Relaxed surfaces of BiGa9As6Ge2 (Imm2)

Miller indices refer to the conventional cell with roughly a = 4.0 Å, b = 36.8 Å, c = 5.8 Å. A slab's termination, or an adsorbate's site, needn't be the most stable one. Unless it was free, the lattice is the bulk crystal's, which may come from another functional.

A (100) slab (36 As, 6 Bi, 54 Ga and 12 Ge atoms), relaxed in r2SCAN with the first 36 atoms held:
108
Lattice="5.8806 0 0 0 36.8155 0 0 0 24.3301" pbc="T T F"
Bi 0.019 0 11.178
Ga 4.444 2.3 11.178
As 0.076 4.202 11.178
Ga 4.543 6.228 11.178
As 0.068 8.234 11.178
Ga 4.478 10.23 11.178
Ge 0.032 12.222 11.178
Ga 4.477 14.207 11.178
As 0.061 16.232 11.178
Ga 4.827 18.408 11.178
As 0.061 20.583 11.178
Ga 4.477 22.609 11.178
Ge 0.032 24.593 11.178
Ga 4.478 26.586 11.178
As 0.068 28.582 11.178
Ga 4.543 30.588 11.178
As 0.076 32.614 11.178
Ga 4.444 34.515 11.178
Ga 1.886 0 13.152
As 3.001 2.175 13.152
Ga 1.536 4.201 13.152
Ge 2.972 6.185 13.152
Ga 1.538 8.178 13.152
As 3.008 10.174 13.152
Ga 1.603 12.18 13.152
As 3.017 14.206 13.152
Ga 1.504 16.107 13.152
Bi 2.96 18.408 13.152
Ga 1.504 20.708 13.152
As 3.017 22.61 13.152
Ga 1.603 24.635 13.152
As 3.008 26.641 13.152
Ga 1.538 28.637 13.152
Ge 2.972 30.63 13.152
Ga 1.536 32.615 13.152
As 3.001 34.64 13.152
Bi 0.241 0 6.616
As 0.279 16.3 6.895
As 0.279 20.515 6.895
As 0.188 4.182 7.02
As 0.188 8.109 6.989
As 0.188 28.706 6.989
As 0.188 32.634 7.02
Ga 5.029 18.408 7.4
Ga 4.854 2.19 7.624
Ga 4.854 34.625 7.624
Ga 4.824 6.139 7.735
Ga 4.841 10.005 7.737
Ge 5.876 12.227 7.667
Ga 4.838 14.446 7.666
Ga 4.838 22.37 7.666
Ge 5.876 24.589 7.667
Ga 4.841 26.811 7.737
Ga 4.824 30.676 7.735
Ga 1.667 0 8.986
Ga 1.506 4.151 9.112
Ga 1.457 8.094 9.134
Ga 1.402 16.204 9.116
Bi 2.997 18.408 9.098
Ga 1.402 20.612 9.116
Ga 1.457 28.722 9.134
Ga 1.506 32.664 9.112
As 2.979 2.124 9.182
As 2.961 10.084 9.249
As 2.988 14.325 9.22
As 2.988 22.49 9.22
As 2.961 26.731 9.249
As 2.979 34.692 9.182
Ge 2.94 6.145 9.282
Ga 1.765 12.207 9.261
Ga 1.765 24.608 9.261
Ge 2.94 30.671 9.282
Ge 0 12.263 15.048
Ge 0 24.553 15.048
As 0.048 4.082 15.11
Ga 4.705 6.201 15.069
As 0.021 8.324 15.081
As 0.039 16.284 15.148
As 0.039 20.532 15.148
As 0.021 28.492 15.081
Ga 4.705 30.615 15.069
As 0.048 32.733 15.11
Bi 0.057 0 15.232
Ga 4.343 2.204 15.214
Ga 4.397 10.314 15.196
Ga 4.446 14.256 15.218
Ga 4.446 22.559 15.218
Ga 4.397 26.502 15.196
Ga 4.343 34.611 15.214
Ga 4.607 18.408 15.344
Ga 1.9 8.403 16.593
Ga 1.883 12.269 16.595
Ga 1.883 24.547 16.595
Ga 1.9 28.413 16.593
Ga 1.898 3.962 16.664
Ge 2.936 6.181 16.663
Ga 1.913 16.217 16.706
Ga 1.913 20.598 16.706
Ge 2.936 30.635 16.663
Ga 1.898 32.854 16.664
Ga 2.089 0 16.931
As 3.128 10.298 17.341
As 3.129 14.226 17.311
As 3.129 22.59 17.311
As 3.128 26.517 17.341
As 3.22 2.108 17.435
As 3.22 34.708 17.435
Bi 3.182 18.408 17.714

A (110) slab (18 As, 3 Bi, 27 Ga and 6 Ge atoms), relaxed in r2SCAN with the first 20 atoms held:
54
Lattice="5.8806 0 0 -2.9403 18.5133 0 0 0 26.0241" pbc="T T F"
Ga -1.403 10.171 10.943
Ge 0.032 12.153 11.156
Ga -1.404 14.126 11.367
As 0.061 16.14 11.583
Ga -1.054 18.303 11.815
As 3.001 1.952 12.047
Ga 1.536 3.966 12.263
Ge 2.972 5.94 12.475
Ga 1.538 7.921 12.687
As 3.008 9.906 12.9
Ga 1.603 11.9 13.114
As 3.017 13.915 13.33
Ga 1.504 15.805 13.533
Bi 2.96 18.092 13.778
Ga 4.444 1.866 14.023
As 0.076 3.757 14.226
Ga 4.543 5.771 14.442
As 0.068 7.766 14.656
Ga -1.403 9.75 14.869
Ge 0.032 11.732 15.081
As 0.203 16.375 7.383
As 3.21 2.181 7.773
Ga -0.864 18.504 8.038
Ge -0.314 11.863 8.104
Ga -1.016 14.343 8.087
Ga 1.893 3.973 8.708
Ge 3.102 6.144 8.796
As 3.316 10.45 8.772
Ga 2.038 8.308 9.149
As 2.877 14.381 9.445
Ga 1.858 12.195 9.526
Ga 1.378 16.302 9.538
Bi -2.89 18.472 9.733
Ga 4.347 2.157 9.996
As 0.063 4.015 10.29
Ga 4.749 6.144 10.53
As 0.13 8.257 10.699
Ga -1.38 13.739 15.365
As 0.062 15.774 15.56
Ga -1.275 17.864 15.95
As 2.986 1.479 16
Ga 1.524 3.491 16.255
Ge 2.96 5.481 16.337
Ga 1.522 7.432 16.609
Ga 1.849 11.922 16.656
As 2.841 9.574 16.794
Ga 1.937 15.6 17.112
Ga 4.859 1.391 17.555
As 3.251 13.601 17.551
Ga 4.83 5.236 17.854
Ga -1.336 8.535 18
Bi -2.671 17.647 18.344
As 0.239 3.277 18.383
As 0.286 7.137 18.812

A (192) slab (36 As, 6 Bi, 54 Ga and 12 Ge atoms), relaxed in r2SCAN with the first 36 atoms held:
108
Lattice="9.8453 0 0 -0.5191 21.2475 0 0 0 25.068" pbc="T T F"
Ga 5.648 15.119 11.316
As 3.38 8.198 11.441
Ge 0.019 10.576 11.417
As 6.551 12.866 11.417
Ga 9.007 12.871 11.411
As 3.203 15.216 11.397
Bi -0.161 17.706 11.433
As 3.558 1.254 11.528
Ga 6.013 1.257 11.521
Ge 0.192 3.579 11.467
As 6.719 5.928 11.493
Ga 9.18 5.88 11.465
Ga 5.841 8.247 11.468
Ga 2.541 10.499 11.466
As 6.369 20.163 11.527
Ga 2.714 3.575 11.558
Ga 8.814 20.282 11.571
Ga 2.537 17.548 11.709
Ga 2.482 13.941 13.359
As 0.036 14.039 13.44
Ge 6.871 2.401 13.51
Ga 6.014 4.703 13.508
As 3.553 4.75 13.536
As 0.214 7.021 13.484
Ga 2.675 7.069 13.511
Ga 9.22 9.321 13.509
Ge 6.698 9.398 13.46
As 3.385 11.688 13.46
Ga 5.84 11.693 13.454
Bi 6.517 16.529 13.476
As 0.392 0.076 13.571
Ga 2.847 0.08 13.564
Ga 9.393 2.398 13.601
As 3.203 18.985 13.57
Ga 5.648 19.105 13.614
Ga 9.216 16.37 13.752
Bi 6.233 19.932 6.919
As 0.075 3.285 7.146
As 3.11 8.091 7.137
As -0.1 10.282 7.072
As 2.969 15.106 7.066
As -0.306 17.542 7.079
As 3.338 1.111 7.218
Ga 8.985 12.44 7.711
Ge 6.668 13.176 7.722
Ga 2.001 17.22 7.721
Ga 9.169 5.439 7.819
Ge 6.829 6.111 7.777
Ga 5.387 8.073 7.811
Ga 2.228 10.248 7.828
Ga 5.253 15.167 7.751
Ga 8.748 19.737 7.843
Ga 5.666 1.003 7.87
Ga 2.4 3.253 7.894
Ga 8.869 16.38 9.14
Ga 2.41 14.07 9.295
Ga 2.702 0.264 9.443
Ga 9.257 2.442 9.42
As 0.083 7.103 9.445
Ga 2.584 7.063 9.378
As 6.606 9.409 9.422
Ga 9.089 9.451 9.354
Ga 5.656 11.694 9.439
Ge 3.207 11.76 9.428
As -0.091 14.086 9.373
As 6.424 16.498 9.409
As 0.252 0.087 9.483
As 6.776 2.41 9.474
Ge 3.384 4.763 9.48
Bi 3.109 18.936 9.452
Ga 5.813 18.921 9.457
Ga 5.841 4.691 9.557
Ge 3.544 8.294 15.431
As 0.226 10.607 15.44
Ge 3.731 1.284 15.5
As 0.416 3.645 15.544
As 6.899 5.934 15.522
As 6.695 12.907 15.477
Ga 9.155 12.888 15.53
Ga 2.895 3.594 15.627
Ga 9.359 5.952 15.575
Ga 6.064 8.262 15.627
Ga 2.7 10.581 15.586
Bi 3.322 15.315 15.555
As 0.06 17.781 15.639
Ga 9.034 20.128 15.611
As 6.568 20.18 15.628
Ga 6.253 1.288 15.677
Ga 2.523 17.91 15.7
Ga 5.999 15.23 15.854
Ga 5.965 4.381 17.114
Ga 2.951 6.652 17.146
Ga 9.027 9.237 17.126
Ga 5.752 11.359 17.092
Ga 5.599 18.548 17.132
Ga 9.208 2.203 17.157
Ga 2.584 20.903 17.207
Ga 8.91 16.267 17.254
Ge 0.742 0.207 17.446
Ge 0.603 7.28 17.379
Ga 2.428 13.544 17.36
As 3.66 4.501 17.843
As 6.74 9.272 17.819
As 3.442 11.438 17.815
As 6.925 2.281 17.864
As 6.593 16.466 17.894
As 3.314 18.74 17.904
Bi -0.149 13.831 18.084
